Relaxed crystal structures

Y5Te7 (C2/m), relaxed in r2SCAN:
{"group": "C2/m", "cell": {"a": 14.329, "b": 4.241, "c": 13.176, "beta": 104.2}, "sites": [["Y", "2a", 0, 0, 0], ["Y", "4i", 0.114, 0, 0.4233], ["Y", "4i", 0.2988, 0, 0.1856], ["Te", "2d", 0, 0.5, 0.5], ["Te", "4i", 0.0386, 0, 0.7842], ["Te", "4i", 0.2574, 0, 0.648], ["Te", "4i", 0.3402, 0, 0.9511]]}

Y5Te7 (C2/m), relaxed in r2SCAN:
{"group": "C2/m", "cell": {"a": 14.493, "b": 4.349, "c": 13.023, "beta": 95.07}, "sites": [["Y", "2a", 0, 0, 0], ["Y", "4i", 0.2882, 0, 0.1462], ["Y", "4i", 0.8595, 0, 0.4296], ["Te", "2d", 0, 0.5, 0.5], ["Te", "4i", 0.6422, 0, 0.0744], ["Te", "4i", 0.9296, 0, 0.2127], ["Te", "4i", 0.2177, 0, 0.3584]]}

DyY2Ni (Pnma), relaxed in r2SCAN:
{"group": "Pnma", "cell": {"a": 6.847, "b": 9.749, "c": 6.321}, "sites": [["Dy", "4c", 0.0383, 0.25, 0.1463], ["Y", "8d", 0.1698, 0.0681, 0.6811], ["Ni", "4c", 0.383, 0.25, 0.9502]]}

Y2NiGa (P21/m), relaxed in r2SCAN:
{"group": "P2_1/m", "cell": {"a": 5.893, "b": 4.313, "c": 7.424, "beta": 112.05}, "sites": [["Y", "2e", 0.1759, 0.25, 0.4146], ["Y", "2e", 0.7252, 0.25, 0.9321], ["Ni", "2e", 0.174, 0.25, 0.7882], ["Ga", "2e", 0.6231, 0.25, 0.2897]]}

Y2NiGa (P21/m), relaxed in r2SCAN:
{"group": "P2_1/m", "cell": {"a": 8.116, "b": 4.083, "c": 5.687, "beta": 110.03}, "sites": [["Y", "2e", 0.2972, 0.25, 0.2772], ["Y", "2e", 0.8378, 0.25, 0.2761], ["Ni", "2e", 0.9658, 0.25, 0.8618], ["Ga", "2e", 0.4657, 0.25, 0.851]]}
